Relaxed structures from a DFT study of B on Ga's site next to interstitial N in GaN (P63mc)

They can include metastable forms, forms that only their symmetry keeps from distorting, and reference structures, such as a clean host or a free molecule. Many lattices were held, and may come from another functional. Learned potentials proposed many of the starting structures, and made any amorphous part.

A supercell with the defect (1 B, 77 Ga and 79 N atoms, charge +1, net moment 2 μB), relaxed in HSE06:
157
Lattice="11.1438 -2.7574 5.1846 -1.592 -8.2721 10.3692 6.3679 -5.5148 -10.3692" pbc="T T T"
N 7.975 -6.446 -8.509
Ga 6.38 -7.35 -7.808
N 6.377 -7.351 -5.846
N 9.552 -7.359 -5.846
N 12.722 -7.36 -5.844
N 4.779 -4.594 -5.804
Ga 6.369 -9.187 -5.199
Ga 4.784 -6.437 -5.193
Ga 7.966 -6.441 -5.194
Ga 11.141 -6.439 -5.194
N 6.365 -9.183 -3.238
N 9.557 -9.196 -3.238
N 12.718 -9.204 -3.225
N 15.91 -9.191 -3.21
N 4.779 -6.413 -3.237
N 7.973 -6.447 -3.238
N 11.15 -6.441 -3.232
N 6.412 -3.702 -3.24
N 3.293 -3.485 -3.142
Ga 7.97 -10.087 -2.594
Ga 11.13 -10.142 -2.592
Ga 14.316 -10.116 -2.586
Ga 4.74 -10.04 -2.596
Ga 9.56 -7.36 -2.593
Ga 12.74 -7.36 -2.582
Ga 15.911 -7.354 -2.574
Ga 6.372 -7.342 -2.594
Ga 4.821 -4.583 -2.585
Ga 7.985 -4.614 -2.595
N 3.22 -1.857 -0.969
N 6.361 -12.82 -0.595
N 4.775 -10.1 -0.644
N 7.965 -10.102 -0.642
N 11.15 -10.107 -0.637
N 14.326 -10.104 -0.635
N 6.372 -7.351 -0.638
N 3.185 -7.338 -0.645
N 9.565 -7.347 -0.635
N 12.762 -7.328 -0.609
N 4.793 -4.603 -0.64
N 7.975 -4.602 -0.641
N 11.159 -4.589 -0.63
Ga 3.199 -3.651 -0.076
Ga 1.617 -0.933 -0.127
Ga 4.746 -11.927 0.034
Ga 7.977 -11.93 0.02
Ga 11.141 -11.948 -0.005
Ga 14.319 -11.941 -0.004
Ga 3.187 -9.175 -0.015
Ga 6.369 -9.187 0.003
Ga 9.559 -9.187 -0.001
Ga 12.742 -9.177 0.004
Ga 4.778 -6.435 0.006
Ga 7.964 -6.436 0.003
Ga 11.152 -6.43 0.004
Ga 14.362 -6.407 0.039
Ga 6.379 -3.686 0
N 9.529 -14.706 1.891
N 11.141 -11.922 1.95
N 3.203 -9.189 1.932
N 3.174 -3.657 1.896
N 6.332 -3.674 1.948
N 4.766 -11.948 1.974
N 7.964 -11.942 1.959
N 14.299 -11.903 1.95
N 6.37 -9.194 1.958
N 9.554 -9.188 1.952
N 12.75 -9.109 1.959
N 1.598 -6.432 1.956
N 4.765 -6.439 1.962
N 7.955 -6.433 1.96
N 11.14 -6.409 1.962
N 9.46 -3.654 1.954
Ga 6.373 -12.885 2.557
Ga 9.554 -12.869 2.571
Ga 12.723 -12.849 2.589
Ga 4.78 -10.108 2.606
Ga 7.962 -10.109 2.597
Ga 11.16 -10.078 2.591
Ga 14.322 -10.068 2.588
Ga 3.181 -7.368 2.605
Ga 6.36 -7.357 2.597
Ga 9.539 -7.37 2.597
Ga 12.779 -7.256 2.604
Ga 1.597 -4.588 2.576
Ga 4.746 -4.594 2.576
Ga 7.887 -4.596 2.602
Ga 3.178 -1.834 2.567
Ga 6.339 -1.832 2.567
Ga 10.879 -4.67 2.696
N 1.656 -10.149 4.448
N 14.324 -15.624 4.548
N 6.379 -12.884 4.518
N 9.559 -12.875 4.532
N 12.737 -12.864 4.546
N 7.961 -10.113 4.549
N 11.15 -10.099 4.547
N 9.545 -7.354 4.549
N 12.736 -7.335 4.544
N 1.593 -4.604 4.537
N 4.76 -4.61 4.538
N 4.779 -10.116 4.564
N 3.172 -7.393 4.578
N 6.361 -7.358 4.551
N 7.943 -4.595 4.555
N 11.1 -4.611 4.591
Ga 12.719 -14.713 5.163
Ga 4.799 -11.964 5.177
Ga 7.963 -11.958 5.166
Ga 11.142 -11.943 5.171
Ga 3.178 -9.239 5.223
Ga 6.37 -9.195 5.188
Ga 9.549 -9.193 5.184
Ga 12.744 -9.179 5.18
Ga 11.136 -6.454 5.209
Ga 1.593 -6.437 5.183
Ga 4.763 -6.45 5.188
Ga 7.949 -6.435 5.19
Ga 3.181 -3.678 5.176
Ga 6.345 -3.679 5.185
Ga 9.518 -3.661 5.221
N 0.639 -9.558 6.952
N 12.732 -14.732 7.113
N 7.971 -11.953 7.128
N 11.152 -11.949 7.141
N 6.351 -9.202 7.142
N 9.545 -9.191 7.141
N 4.726 -6.488 7.145
N 1.572 -6.44 7.142
N 7.942 -6.439 7.143
N 11.135 -6.443 7.148
N 3.074 -9.381 7.227
Ga 12.77 -12.893 7.697
Ga 9.551 -12.876 7.752
B 1.843 -10.254 7.769
Ga 4.787 -10.157 7.786
Ga 7.954 -10.116 7.773
Ga 11.144 -10.096 7.753
Ga 3.129 -7.436 7.785
Ga 6.35 -7.365 7.778
Ga 9.538 -7.351 7.782
Ga -0.066 -7.081 7.878
N 4.789 -10.124 9.731
N 7.958 -10.111 9.732
N 11.143 -10.12 9.739
N 3.175 -7.358 9.725
N 6.363 -7.353 9.73
N 9.548 -7.351 9.733
Ga 11.221 -11.989 10.12
Ga 3.17 -9.213 10.29
Ga 7.957 -11.941 10.369
Ga 6.363 -9.187 10.37
Ga 9.54 -9.186 10.365
N 6.343 -9.173 12.323
N 9.486 -9.119 12.32
N 10.78 -11.735 12.648
Ga 7.922 -10.087 12.97
